Relaxed structures from a DFT study of interstitial H in amorphous In-Zn oxide (In:Zn = 1:5)

They can include metastable forms and reference structures, such as a clean host or a free molecule. Learned potentials proposed many of the starting structures, and made any amorphous part.

A periodic cell (HIn12O78Zn60, charge +1), relaxed in r2SCAN:
151
Lattice="12.2896 0 0 0 12.2896 0 0 0 12.2896" pbc="T T T"
Zn 0.013 6.209 0.003
O 3.823 0.603 0.138
Zn 9.661 5.18 0.073
Zn 6.928 3.296 0.308
O 0.944 8.055 0.434
O 7.158 1.352 0.47
Zn 11.344 8.791 0.61
O 10.209 0.442 0.745
O 10.608 6.958 0.719
O 9.195 9.562 0.673
O 0.502 1.53 0.757
Zn 2.599 5.138 0.95
O 6.596 7.194 0.95
O 6.497 11.078 1.138
Zn 4.688 7.783 1.245
O 3.195 3.315 1.335
Zn 2.799 11.757 1.277
Zn 7.852 8.584 1.482
O 0.831 5.504 1.708
O 11.746 10.461 1.711
Zn 9.881 11.037 1.736
Zn 7.599 0.27 2.043
Zn 1.54 2.51 2.002
O 8.875 5.336 2.007
Zn 11.167 1.483 2.079
O 6.523 4.039 2.074
O 3.446 6.544 2.058
Zn 1.527 7.332 2.105
Zn 7.028 5.938 2.394
Zn 4.794 3.33 2.513
Zn 10.295 6.673 2.578
O 4.744 9.073 2.728
Zn 6.191 10.375 2.904
O 10.596 3.024 3.076
O 2.694 11.268 3.063
In 8.613 3.577 3.15
O 7.439 8.856 3.328
O 8.871 11.48 3.281
O 7.831 1.671 3.387
Zn 0.314 4.91 3.479
O 1.315 8.595 3.53
Zn 3.055 9.367 3.487
Zn 12.039 9.794 3.508
O 12.08 0.754 3.618
O 4.518 1.733 3.592
O 10.526 8.496 3.686
O 1.265 3.132 3.761
Zn 3.479 6.021 3.977
O 10.977 5.776 4.13
Zn 9.054 9.697 4.068
Zn 4.079 12.178 4.135
O 4.346 4.348 4.229
Zn 5.582 8.045 4.166
Zn 1.243 12.07 4.216
O 5.888 11.617 4.34
O 6.729 6.405 4.394
Zn 9.073 0.594 4.596
Zn 6.299 1.377 4.586
Zn 11.766 2.484 4.605
O 1.665 5.744 4.716
In 3.031 2.691 4.86
O 3.684 7.774 4.977
Zn 1.733 7.663 5.213
O 2.69 0.58 5.337
O 8.221 3.942 5.35
Zn 11.011 7.45 5.259
O 0.106 10.69 5.272
In 6.087 4.633 5.419
Zn 9.896 4.953 5.596
O 10.515 1.272 5.738
In 7.737 7.739 5.948
O 6.01 8.988 5.906
O 7.725 0.598 6.026
O 8.673 9.683 5.965
O 5.822 2.615 6.096
O 11.566 3.971 6.146
In 6.729 11.011 6.258
O 9.534 6.745 6.422
O 0.241 7.513 6.44
Zn 11.75 12.17 6.364
H 10.091 1.502 6.601
O 2.247 3.432 6.641
In 0.93 5.218 6.6
Zn 4.25 8.697 6.701
Zn 0.564 9.462 6.716
O 2.59 9.768 6.782
O 5.11 5.581 6.983
Zn 2.728 11.772 6.99
In 7.727 2.432 7.187
O 4.852 11.835 7.15
Zn 4.979 1.424 7.464
O 1.01 0.554 7.583
Zn 3.662 4.545 7.623
Zn 9.448 10.172 7.677
Zn 10.983 3.288 7.85
O 10.697 11.585 7.919
O 7.409 7.317 8.043
O 9.555 2.092 8.164
O 2.169 5.678 8.176
O 7.533 10.638 8.238
In 1.927 2.274 8.444
Zn 6.242 5.815 8.5
O 4.043 2.786 8.552
O 7.148 4.071 8.649
O 4.835 9.056 8.623
O 0.44 9.802 8.619
O 6.58 1.419 8.72
O 10.095 4.886 8.694
In 9.354 6.817 8.689
Zn 2.388 9.562 8.771
Zn 6.785 8.961 8.879
Zn 4.75 11.04 8.957
Zn 0.208 11.676 8.981
O 0.192 3.325 9.123
O 9.855 8.793 9.118
O 2.85 11.476 9.145
Zn 10.078 0.581 9.238
Zn 7.213 12.106 9.5
Zn 5.79 2.933 9.599
Zn 11.65 5.025 9.847
Zn 11.8 8.64 9.815
Zn 8.632 4.163 9.907
Zn 1.826 6.423 9.896
O 2.486 8.232 10.105
Zn 4.405 8.011 10.238
O 5.559 6.432 10.273
O 12.197 6.8 10.261
O 11.786 0.597 10.417
O 8.857 12.062 10.544
O 2.172 1.955 10.589
O 5.689 11.483 10.589
O 8.704 6.055 10.715
Zn 2.728 0.035 10.824
O 7.284 8.941 10.819
In 9.18 9.944 10.893
Zn 4.45 5.103 11.019
In 0.183 2.515 11.175
O 11.285 9.965 11.223
O 2.632 5.286 11.309
O 5.293 3.408 11.399
Zn 7.183 6.997 11.352
O 8.688 3.316 11.648
O 11.504 4.336 11.685
Zn 2.242 9.135 11.842
Zn 8.918 1.324 11.858
Zn 3.558 2.508 11.886
Zn 5.938 9.973 11.859
O 4.303 8.917 12.016
O 1.782 11.062 12.059
Zn 5.686 0.273 12.245
In 12.048 11.726 12.24

A periodic cell (HIn12O78Zn60, charge +1), relaxed in HSE06:
151
Lattice="12.2896 0 0 0 12.2896 0 0 0 12.2896" pbc="T T T"
Zn 0.007 6.213 0.006
O 3.819 0.598 0.144
Zn 9.661 5.175 0.083
Zn 6.922 3.278 0.309
O 0.943 8.06 0.428
O 7.158 1.339 0.471
Zn 11.345 8.791 0.604
O 10.213 0.432 0.734
O 0.5 1.538 0.74
O 10.608 6.954 0.727
O 9.187 9.563 0.659
Zn 2.598 5.136 0.951
O 6.604 7.194 0.955
O 6.487 11.068 1.147
O 3.188 3.314 1.343
Zn 4.698 7.787 1.251
Zn 2.783 11.742 1.269
Zn 7.844 8.599 1.487
O 0.836 5.512 1.706
O 11.748 10.462 1.704
Zn 9.885 11.028 1.724
Zn 7.595 0.269 2.05
Zn 1.525 2.511 2.006
O 8.872 5.325 2.022
Zn 11.171 1.475 2.066
O 6.52 4.034 2.073
O 3.456 6.539 2.061
Zn 1.547 7.336 2.086
Zn 7.029 5.931 2.396
Zn 4.785 3.345 2.53
Zn 10.29 6.668 2.584
O 4.748 9.064 2.737
Zn 6.182 10.374 2.916
O 10.562 2.995 3.073
O 2.714 11.268 3.063
In 8.602 3.572 3.156
O 7.439 8.863 3.33
O 8.885 11.485 3.272
O 7.817 1.676 3.388
Zn 0.335 4.934 3.483
O 1.329 8.592 3.519
Zn 3.067 9.372 3.505
Zn 12.046 9.775 3.5
O 12.143 0.783 3.583
O 4.511 1.755 3.619
O 10.521 8.502 3.687
O 1.268 3.154 3.761
Zn 3.487 6.024 3.982
O 10.986 5.777 4.13
Zn 9.046 9.704 4.074
Zn 4.078 12.202 4.136
Zn 5.592 8.052 4.182
Zn 1.262 12.062 4.223
O 4.353 4.351 4.255
O 5.884 11.623 4.348
O 6.73 6.41 4.412
Zn 9.059 0.601 4.594
Zn 6.3 1.381 4.597
Zn 11.762 2.484 4.582
O 1.678 5.744 4.731
In 3.015 2.7 4.859
O 3.69 7.78 4.984
Zn 1.737 7.66 5.2
O 2.695 0.596 5.347
O 8.217 3.957 5.325
Zn 11.002 7.448 5.26
O 0.116 10.699 5.263
In 6.096 4.635 5.427
Zn 9.894 4.962 5.59
O 10.528 1.264 5.718
O 6.02 8.996 5.917
O 7.725 0.59 6.032
In 7.736 7.744 5.958
O 8.671 9.671 5.967
O 5.856 2.623 6.109
O 11.566 3.99 6.154
In 6.722 11.016 6.26
O 9.524 6.749 6.426
O 0.245 7.526 6.421
Zn 11.753 12.17 6.368
H 10.108 1.509 6.574
O 2.239 3.425 6.637
In 0.931 5.212 6.592
Zn 4.255 8.709 6.705
Zn 0.569 9.466 6.713
O 2.591 9.771 6.784
O 5.12 5.557 6.992
Zn 2.732 11.773 6.995
In 7.728 2.415 7.201
O 4.855 11.838 7.155
Zn 4.99 1.428 7.458
O 1.019 0.561 7.592
Zn 3.652 4.54 7.611
Zn 9.438 10.17 7.68
Zn 10.979 3.305 7.854
O 10.703 11.573 7.912
O 7.414 7.313 8.041
O 9.566 2.079 8.12
O 2.146 5.657 8.17
O 7.525 10.639 8.227
In 1.918 2.283 8.444
O 4.027 2.775 8.542
Zn 6.252 5.809 8.502
O 4.839 9.057 8.629
O 0.435 9.799 8.617
O 6.584 1.414 8.721
O 7.149 4.059 8.657
O 10.088 4.897 8.706
In 9.346 6.817 8.691
Zn 2.379 9.57 8.771
Zn 6.788 8.961 8.875
Zn 4.742 11.036 8.958
Zn 0.21 11.675 8.976
O 0.186 3.315 9.128
O 9.842 8.783 9.124
Zn 10.085 0.575 9.217
O 2.849 11.474 9.156
Zn 7.21 12.097 9.502
Zn 5.776 2.926 9.586
Zn 11.791 8.636 9.811
Zn 8.619 4.181 9.921
Zn 11.637 5.018 9.864
Zn 1.828 6.422 9.891
O 2.489 8.231 10.093
Zn 4.403 8.01 10.238
O 5.558 6.43 10.271
O 12.2 6.792 10.259
O 11.787 0.594 10.418
O 8.865 12.056 10.526
O 2.167 1.964 10.583
O 5.689 11.486 10.588
O 8.702 6.063 10.717
Zn 2.716 0.045 10.829
O 7.289 8.952 10.815
In 9.18 9.946 10.893
Zn 4.467 5.096 11.03
In 0.182 2.506 11.168
O 11.273 9.964 11.22
O 2.654 5.308 11.315
Zn 7.178 7.01 11.347
O 5.288 3.393 11.393
O 8.681 3.31 11.649
O 11.508 4.317 11.689
Zn 2.239 9.132 11.827
Zn 5.931 9.975 11.849
Zn 8.912 1.313 11.858
Zn 3.551 2.5 11.898
O 4.302 8.912 12.017
O 1.766 11.064 12.054
In 12.037 11.72 12.231
Zn 5.682 0.259 12.255

A periodic cell (HIn12O78Zn60, charge +1), relaxed in r2SCAN:
151
Lattice="12.2896 0 0 0 12.2896 0 0 0 12.2896" pbc="T T T"
Zn 9.527 5.089 0.014
Zn 5.753 0.156 0.117
O 3.866 0.546 0.212
Zn 6.83 3.273 0.228
O 0.793 8.039 0.308
O 0.406 1.501 0.573
O 10.448 6.93 0.621
Zn 11.24 8.806 0.558
O 7.119 1.371 0.69
O 9.242 9.601 0.673
O 9.959 0.593 0.905
O 6.577 7.347 0.939
Zn 2.388 5.022 0.969
O 6.541 10.807 0.96
Zn 4.624 7.765 1.214
O 2.974 3.185 1.32
O 5.775 4.564 1.264
Zn 2.822 11.652 1.298
Zn 7.637 8.909 1.391
O 0.656 5.563 1.648
O 11.713 10.519 1.655
Zn 9.845 11.076 1.758
Zn 11.195 1.637 1.94
O 8.719 5.195 1.98
O 3.304 6.554 1.963
Zn 1.425 7.365 2
Zn 1.526 2.175 2.14
Zn 8.176 0.824 2.187
Zn 6.924 5.885 2.212
Zn 4.653 3.456 2.387
Zn 10.148 6.771 2.473
O 4.807 9.127 2.641
Zn 6.18 10.584 2.832
O 11.005 3.188 3.034
O 2.836 11.282 3.119
O 0.329 0.886 3.166
O 7.463 9.078 3.315
Zn 0.148 4.859 3.394
O 1.339 8.698 3.399
Zn 12.04 9.83 3.434
O 9.07 11.742 3.406
O 4.651 1.883 3.535
Zn 3.138 9.356 3.451
O 8.164 2.145 3.605
O 10.522 8.561 3.646
In 9.224 4.029 3.664
O 1.418 3.238 3.824
Zn 3.384 6.051 3.877
O 10.674 5.74 4.021
Zn 5.703 8.117 4.046
Zn 4.17 0.058 4.085
Zn 9.08 9.843 4.064
O 4.402 4.466 4.191
O 5.995 11.799 4.3
Zn 1.369 12.061 4.264
O 6.792 6.443 4.353
Zn 6.471 1.556 4.497
Zn 12.09 2.38 4.527
O 1.521 5.876 4.583
Zn 9.297 0.828 4.822
In 3.165 2.803 4.896
O 3.721 7.778 4.859
Zn 1.731 7.796 5.101
Zn 10.952 7.378 5.162
O 0.07 10.851 5.191
O 2.794 0.66 5.378
In 6.096 4.747 5.482
O 8.28 4.12 5.683
O 10.867 1.55 5.767
O 6.019 9.052 5.841
In 7.742 7.816 5.949
O 5.831 2.673 6.04
O 8.66 9.793 5.952
O 7.816 0.674 6.057
O 11.545 4.198 6.218
In 6.761 11.078 6.205
O 0.222 7.644 6.333
Zn 11.749 12.285 6.431
Zn 9.817 5.078 6.459
In 0.93 5.343 6.519
O 9.573 7.004 6.509
O 2.227 3.584 6.643
Zn 4.311 8.573 6.63
Zn 0.4 9.613 6.625
O 2.522 9.548 6.691
Zn 2.739 11.583 6.926
O 5.073 5.691 7.032
In 7.752 2.473 7.224
O 4.779 11.777 7.151
Zn 4.98 1.403 7.347
Zn 11.062 2.81 7.484
O 1.11 0.397 7.608
Zn 3.609 4.662 7.634
Zn 9.398 10.204 7.689
O 10.675 11.612 7.927
O 7.361 7.3 8.03
O 2.154 6.096 8.072
Zn 1.996 8.229 8.145
O 7.466 10.661 8.219
In 1.957 2.215 8.351
O 4.004 2.801 8.402
O 9.48 2.309 8.492
O 9.981 5.013 8.5
O 6.52 1.406 8.635
O 7.074 4.07 8.639
Zn 6.193 5.814 8.61
O 4.821 8.894 8.564
O 0.496 9.673 8.565
In 9.264 6.92 8.847
Zn 6.763 8.953 8.847
O 0.152 3.208 8.938
Zn 4.705 10.828 8.885
Zn 0.141 11.547 8.999
Zn 10.011 0.618 9.241
O 9.83 8.879 9.159
O 2.8 11.256 9.235
H 2.295 10.428 9.312
Zn 5.688 2.934 9.507
Zn 7.071 12.111 9.499
Zn 11.568 4.918 9.599
Zn 8.692 4.009 9.752
Zn 11.787 8.604 9.837
O 2.4 8.115 10.012
Zn 1.844 6.223 10.113
O 12.165 6.693 10.146
Zn 4.312 7.858 10.18
O 11.724 0.522 10.373
O 5.523 6.352 10.403
O 2.175 1.829 10.488
O 5.517 11.501 10.545
O 8.746 12.107 10.536
O 8.627 6.002 10.701
O 7.272 8.959 10.768
In 9.137 10.021 10.907
Zn 2.847 12.269 10.886
In 0.164 2.469 11.021
O 11.28 10.016 11.168
O 5.215 3.172 11.305
O 2.801 5.144 11.362
Zn 7.163 7.024 11.379
O 11.433 4.286 11.479
O 8.585 3.295 11.581
Zn 4.735 5.059 11.641
Zn 2.154 9.076 11.731
Zn 5.758 9.897 11.7
Zn 8.795 1.354 11.802
Zn 3.48 2.461 11.865
O 4.166 8.826 11.936
O 1.808 11.012 12.059
Zn 12.122 6.156 12.197
In 12.093 11.742 12.231

A periodic cell (HIn12O78Zn60, charge +1), relaxed in HSE06:
151
Lattice="12.2896 0 0 0 12.2896 0 0 0 12.2896" pbc="T T T"
Zn 9.526 5.088 0.016
Zn 5.752 0.146 0.121
O 3.864 0.54 0.213
Zn 6.813 3.257 0.212
O 0.789 8.043 0.308
O 0.398 1.484 0.555
O 10.447 6.926 0.636
Zn 11.233 8.808 0.556
O 7.11 1.367 0.69
O 9.236 9.616 0.663
O 9.922 0.62 0.93
O 6.581 7.352 0.937
Zn 2.394 5.029 0.968
O 6.51 10.793 0.967
Zn 4.628 7.779 1.22
O 2.976 3.189 1.318
O 5.774 4.547 1.26
Zn 2.836 11.625 1.292
Zn 7.624 8.934 1.385
O 0.662 5.563 1.646
O 11.713 10.533 1.646
Zn 9.85 11.09 1.748
Zn 11.207 1.637 1.926
O 8.727 5.188 2.007
O 3.314 6.553 1.968
Zn 1.438 7.363 1.987
Zn 1.525 2.185 2.128
Zn 8.204 0.86 2.187
Zn 6.936 5.865 2.157
Zn 4.643 3.468 2.4
Zn 10.142 6.771 2.49
O 4.812 9.113 2.66
Zn 6.177 10.575 2.849
O 10.997 3.181 3.034
O 0.351 0.887 3.146
O 2.861 11.278 3.118
O 7.467 9.08 3.31
Zn 0.15 4.86 3.391
O 1.347 8.696 3.388
Zn 12.043 9.816 3.424
O 9.083 11.736 3.408
Zn 3.15 9.355 3.485
O 4.643 1.901 3.559
O 8.167 2.156 3.616
In 9.237 4.029 3.683
O 10.523 8.562 3.652
O 1.417 3.238 3.821
Zn 3.395 6.058 3.884
O 10.68 5.732 4.028
Zn 4.172 0.076 4.095
Zn 5.725 8.118 4.06
Zn 9.075 9.842 4.071
O 4.407 4.469 4.211
Zn 1.385 12.058 4.246
O 5.995 11.805 4.309
O 6.801 6.456 4.419
Zn 6.477 1.559 4.508
Zn 12.09 2.358 4.5
O 1.529 5.862 4.591
Zn 9.291 0.826 4.825
In 3.15 2.811 4.89
O 3.712 7.789 4.87
Zn 1.721 7.777 5.08
Zn 10.943 7.373 5.172
O 0.087 10.86 5.181
O 2.789 0.673 5.377
In 6.101 4.747 5.495
O 8.288 4.118 5.684
O 10.881 1.545 5.759
O 6.027 9.066 5.849
O 5.86 2.683 6.049
In 7.738 7.815 5.97
O 8.653 9.78 5.957
O 7.817 0.672 6.067
O 11.54 4.223 6.249
In 6.764 11.082 6.204
O 0.232 7.653 6.324
Zn 11.754 12.28 6.426
Zn 9.806 5.088 6.482
In 0.935 5.328 6.51
O 9.567 7.013 6.524
O 2.222 3.571 6.638
Zn 4.311 8.62 6.624
Zn 0.418 9.616 6.612
O 2.524 9.561 6.705
Zn 2.741 11.597 6.927
O 5.079 5.657 7.045
O 4.781 11.781 7.146
In 7.757 2.471 7.228
Zn 4.996 1.405 7.339
Zn 11.07 2.805 7.476
O 1.112 0.407 7.612
Zn 3.599 4.651 7.626
Zn 9.392 10.201 7.691
O 10.677 11.606 7.917
O 7.368 7.303 8.04
O 2.138 6.081 8.058
Zn 1.967 8.219 8.137
O 7.463 10.666 8.209
In 1.95 2.214 8.354
O 3.986 2.78 8.392
O 9.483 2.303 8.474
O 9.97 5.027 8.521
O 6.528 1.406 8.63
O 7.073 4.063 8.641
Zn 6.204 5.812 8.609
O 4.829 8.907 8.569
O 0.489 9.669 8.559
Zn 6.767 8.962 8.847
O 0.156 3.194 8.944
In 9.256 6.923 8.862
Zn 4.696 10.837 8.881
Zn 0.139 11.546 8.987
Zn 10.014 0.611 9.23
O 9.817 8.875 9.172
O 2.794 11.261 9.238
H 2.294 10.434 9.298
Zn 5.676 2.925 9.488
Zn 7.073 12.108 9.494
Zn 11.557 4.907 9.611
Zn 8.681 4.016 9.756
Zn 11.779 8.603 9.833
O 2.401 8.108 9.996
Zn 1.838 6.223 10.099
O 12.162 6.684 10.15
Zn 4.31 7.866 10.17
O 11.724 0.511 10.38
O 5.52 6.356 10.396
O 2.166 1.832 10.487
O 5.521 11.504 10.539
O 8.751 12.103 10.529
O 8.624 6.013 10.709
O 7.279 8.973 10.767
In 9.139 10.026 10.91
Zn 2.836 12.274 10.89
In 0.16 2.454 11.013
O 11.273 10.016 11.168
O 5.205 3.171 11.287
O 2.793 5.155 11.361
Zn 7.152 7.04 11.368
O 11.441 4.262 11.48
O 8.577 3.298 11.58
Zn 4.722 5.05 11.604
Zn 2.154 9.061 11.717
Zn 5.753 9.9 11.688
Zn 8.779 1.352 11.803
Zn 3.479 2.452 11.869
O 4.166 8.821 11.931
O 1.812 11.002 12.057
Zn 12.115 6.157 12.204
In 12.112 11.724 12.22

A periodic cell (HIn12O78Zn60, charge -1), relaxed in r2SCAN:
151
Lattice="12.2896 0 0 0 12.2896 0 0 0 12.2896" pbc="T T T"
Zn 5.815 0.106 0.096
O 3.921 0.484 0.201
O 0.831 8.006 0.303
Zn 6.967 3.301 0.431
O 0.513 1.546 0.536
Zn 11.276 8.788 0.523
O 10.531 6.924 0.58
O 7.192 1.293 0.706
O 9.233 9.583 0.675
O 10.165 0.469 0.761
Zn 2.43 5.002 0.93
O 6.595 7.247 0.961
O 6.537 10.756 0.981
Zn 4.648 7.686 1.218
Zn 2.816 11.627 1.276
O 3.058 3.204 1.394
Zn 7.644 8.849 1.378
O 0.668 5.489 1.623
O 11.736 10.462 1.639
Zn 9.877 11.055 1.757
Zn 11.234 1.612 1.866
O 6.283 4.201 1.944
O 8.861 5.237 1.945
O 3.336 6.482 1.979
Zn 1.433 7.282 1.979
Zn 1.548 2.166 2.14
Zn 7.978 0.674 2.301
Zn 7.047 5.906 2.341
Zn 10.21 6.733 2.44
Zn 4.688 3.425 2.504
O 4.782 9.032 2.668
Zn 6.13 10.492 2.833
O 10.979 3.112 2.999
O 0.325 0.818 3.106
O 2.843 11.213 3.083
O 7.435 9.021 3.299
Zn 0.141 4.789 3.373
O 1.317 8.609 3.369
Zn 12.011 9.733 3.408
O 9.048 11.698 3.386
Zn 3.104 9.299 3.474
O 4.65 1.823 3.636
O 8.138 2.072 3.637
In 9.195 3.971 3.611
O 10.464 8.493 3.601
O 1.398 3.16 3.841
Zn 3.372 6.01 3.899
O 10.686 5.662 4.006
Zn 5.676 8.067 4.092
Zn 9.041 9.781 4.052
Zn 4.16 12.272 4.103
Zn 1.318 11.955 4.223
O 4.363 4.436 4.271
O 6.009 11.752 4.263
O 6.814 6.44 4.386
Zn 12.063 2.278 4.488
Zn 6.427 1.546 4.602
O 1.506 5.776 4.557
Zn 9.25 0.81 4.833
In 3.15 2.74 4.939
O 3.635 7.77 4.902
Zn 10.877 7.31 5.128
Zn 1.657 7.674 5.072
O 0.035 10.721 5.138
O 2.716 0.597 5.285
In 6.106 4.699 5.454
O 10.842 1.464 5.729
O 8.265 4.062 5.657
O 5.978 9.004 5.863
O 8.628 9.757 5.947
In 7.706 7.776 6.008
O 7.768 0.665 6.083
O 5.78 2.671 6.176
O 11.53 4.089 6.195
O 0.138 7.572 6.239
In 6.733 11.043 6.205
Zn 11.648 12.12 6.351
Zn 9.814 4.989 6.463
In 0.887 5.271 6.509
O 9.532 6.92 6.503
Zn 4.216 8.648 6.642
Zn 0.509 9.462 6.595
O 2.39 3.64 6.664
O 2.547 9.756 6.697
Zn 2.756 11.742 6.934
O 5.191 5.774 6.973
O 4.878 11.768 7.086
In 7.7 2.452 7.271
O 0.939 0.395 7.456
Zn 4.769 1.421 7.489
Zn 11.134 2.657 7.462
Zn 3.591 4.967 7.58
Zn 9.367 10.192 7.694
O 10.579 11.635 7.915
O 2.043 6.027 8.031
O 7.409 7.346 8.098
In 2.117 2.044 8.163
O 7.457 10.66 8.235
O 9.48 2.293 8.483
O 10.038 4.991 8.494
O 0.35 9.767 8.5
Zn 6.273 5.815 8.569
O 4.77 8.993 8.591
O 6.378 1.453 8.722
O 7.176 4.085 8.689
Zn 2.307 9.511 8.677
O 0.268 3.123 8.846
In 9.33 6.894 8.874
Zn 6.718 8.973 8.888
Zn 4.702 10.989 8.886
Zn 0.16 11.629 8.938
O 2.798 11.385 9.142
O 4.153 3.952 9.207
O 9.797 8.88 9.159
Zn 10.045 0.622 9.273
Zn 11.689 4.86 9.498
Zn 7.101 12.137 9.475
H 3.453 3.405 9.612
Zn 5.908 3.001 9.737
Zn 8.819 3.971 9.777
Zn 11.769 8.639 9.775
Zn 1.713 6.405 9.887
O 2.376 8.223 10.048
O 12.027 6.729 10.078
Zn 4.282 7.903 10.18
O 11.802 0.565 10.347
O 5.521 6.419 10.319
O 2.405 1.995 10.495
O 8.753 12.106 10.538
O 5.596 11.477 10.567
O 8.639 5.974 10.709
Zn 2.861 0.015 10.801
O 7.274 8.918 10.801
In 9.133 10.009 10.912
In 0.348 2.501 10.957
Zn 4.383 5.014 10.993
O 11.276 10.015 11.161
O 2.539 5.327 11.314
O 11.516 4.273 11.389
Zn 7.14 6.96 11.378
O 5.332 3.334 11.542
O 8.64 3.26 11.616
Zn 5.766 9.859 11.705
Zn 2.164 9.112 11.79
Zn 8.868 1.322 11.86
Zn 3.661 2.387 12.031
O 4.181 8.802 11.98
O 1.808 11.056 12.029
Zn 12.193 6.125 12.126
In 12.078 11.76 12.209
Zn 9.592 5.116 12.284

A periodic cell (HIn12O78Zn60, charge -1), relaxed in HSE06:
151
Lattice="12.2896 0 0 0 12.2896 0 0 0 12.2896" pbc="T T T"
Zn 9.571 5.13 0.009
Zn 5.816 0.098 0.104
O 3.923 0.48 0.209
O 0.829 8.009 0.301
Zn 6.954 3.288 0.421
O 0.507 1.541 0.52
Zn 11.277 8.784 0.516
O 10.534 6.91 0.591
O 7.199 1.286 0.705
O 9.226 9.583 0.663
O 10.161 0.468 0.759
Zn 2.441 5.011 0.927
O 6.597 7.25 0.965
O 6.518 10.746 0.991
Zn 4.652 7.7 1.222
Zn 2.817 11.614 1.269
O 3.064 3.211 1.394
Zn 7.631 8.866 1.379
O 0.678 5.487 1.622
O 11.736 10.464 1.633
Zn 9.882 11.05 1.743
Zn 11.248 1.609 1.851
O 6.269 4.205 1.923
O 8.855 5.235 1.976
O 3.345 6.485 1.985
Zn 1.446 7.28 1.965
Zn 1.548 2.182 2.124
Zn 8.007 0.7 2.303
Zn 7.039 5.898 2.341
Zn 4.689 3.432 2.52
Zn 10.203 6.733 2.453
O 4.785 9.025 2.683
Zn 6.129 10.484 2.85
O 10.968 3.101 2.994
O 0.348 0.818 3.085
O 2.863 11.212 3.081
O 7.437 9.02 3.301
Zn 0.15 4.791 3.369
O 1.327 8.606 3.358
Zn 12.016 9.718 3.403
O 9.059 11.697 3.377
Zn 3.111 9.3 3.49
O 8.143 2.084 3.645
In 9.212 3.975 3.626
O 10.461 8.495 3.603
O 4.647 1.837 3.659
O 1.396 3.16 3.835
Zn 3.378 6.011 3.905
O 10.697 5.654 4.008
Zn 5.68 8.07 4.109
Zn 9.035 9.784 4.058
Zn 4.161 12.287 4.11
Zn 1.333 11.953 4.208
O 4.369 4.436 4.287
O 6.009 11.756 4.272
O 6.808 6.441 4.41
Zn 12.064 2.256 4.456
Zn 6.433 1.549 4.616
O 1.514 5.77 4.562
Zn 9.246 0.813 4.835
In 3.137 2.746 4.932
O 3.634 7.774 4.91
Zn 10.87 7.303 5.132
Zn 1.655 7.664 5.053
O 0.049 10.726 5.128
O 2.711 0.609 5.282
In 6.108 4.699 5.466
O 8.268 4.07 5.648
O 10.856 1.459 5.716
O 5.985 9.01 5.874
O 8.618 9.753 5.948
In 7.702 7.782 6.016
O 7.773 0.662 6.091
O 5.811 2.68 6.182
O 11.52 4.118 6.223
O 0.143 7.582 6.221
In 6.73 11.05 6.21
Zn 11.657 12.118 6.349
Zn 9.799 5 6.484
In 0.891 5.262 6.497
O 9.518 6.929 6.502
O 2.377 3.639 6.642
Zn 4.218 8.668 6.645
Zn 0.518 9.463 6.591
O 2.55 9.763 6.703
Zn 2.758 11.749 6.934
O 5.188 5.747 6.981
O 4.887 11.769 7.086
In 7.7 2.447 7.277
O 0.939 0.394 7.456
Zn 4.766 1.427 7.499
Zn 11.146 2.656 7.452
Zn 3.579 4.946 7.578
Zn 9.361 10.188 7.695
O 10.579 11.627 7.904
O 2.026 6.001 8.024
In 2.126 2.038 8.147
O 7.407 7.343 8.097
O 7.454 10.66 8.227
O 9.483 2.289 8.465
O 10.025 5.011 8.513
O 0.343 9.763 8.497
Zn 6.27 5.81 8.569
O 4.774 9.002 8.599
O 6.39 1.452 8.719
O 7.18 4.081 8.688
Zn 2.296 9.528 8.68
O 0.276 3.106 8.843
In 9.308 6.895 8.889
Zn 6.72 8.976 8.884
Zn 4.692 10.995 8.888
Zn 0.157 11.628 8.929
O 4.145 3.943 9.21
O 9.783 8.87 9.167
O 2.796 11.387 9.157
Zn 10.047 0.615 9.258
Zn 11.68 4.851 9.504
Zn 7.103 12.132 9.472
H 3.459 3.381 9.608
Zn 5.9 3 9.721
Zn 8.813 3.975 9.78
Zn 11.76 8.634 9.769
Zn 1.713 6.413 9.878
O 2.378 8.228 10.037
O 12.033 6.723 10.081
Zn 4.28 7.911 10.18
O 5.513 6.419 10.314
O 11.799 0.556 10.35
O 2.399 2.003 10.51
O 8.76 12.099 10.529
O 5.604 11.483 10.566
O 8.628 5.986 10.718
Zn 2.842 0.03 10.809
O 7.277 8.929 10.798
In 0.35 2.488 10.944
In 9.133 10.009 10.913
Zn 4.383 5.004 10.98
O 11.264 10.014 11.161
O 2.553 5.354 11.319
O 11.539 4.251 11.382
Zn 7.122 6.973 11.376
O 5.328 3.323 11.53
O 8.643 3.264 11.618
Zn 5.764 9.867 11.698
Zn 2.16 9.109 11.779
Zn 8.865 1.318 11.858
Zn 3.66 2.382 12.037
O 4.181 8.806 11.979
O 1.796 11.057 12.031
Zn 12.191 6.115 12.128
In 12.072 11.754 12.204
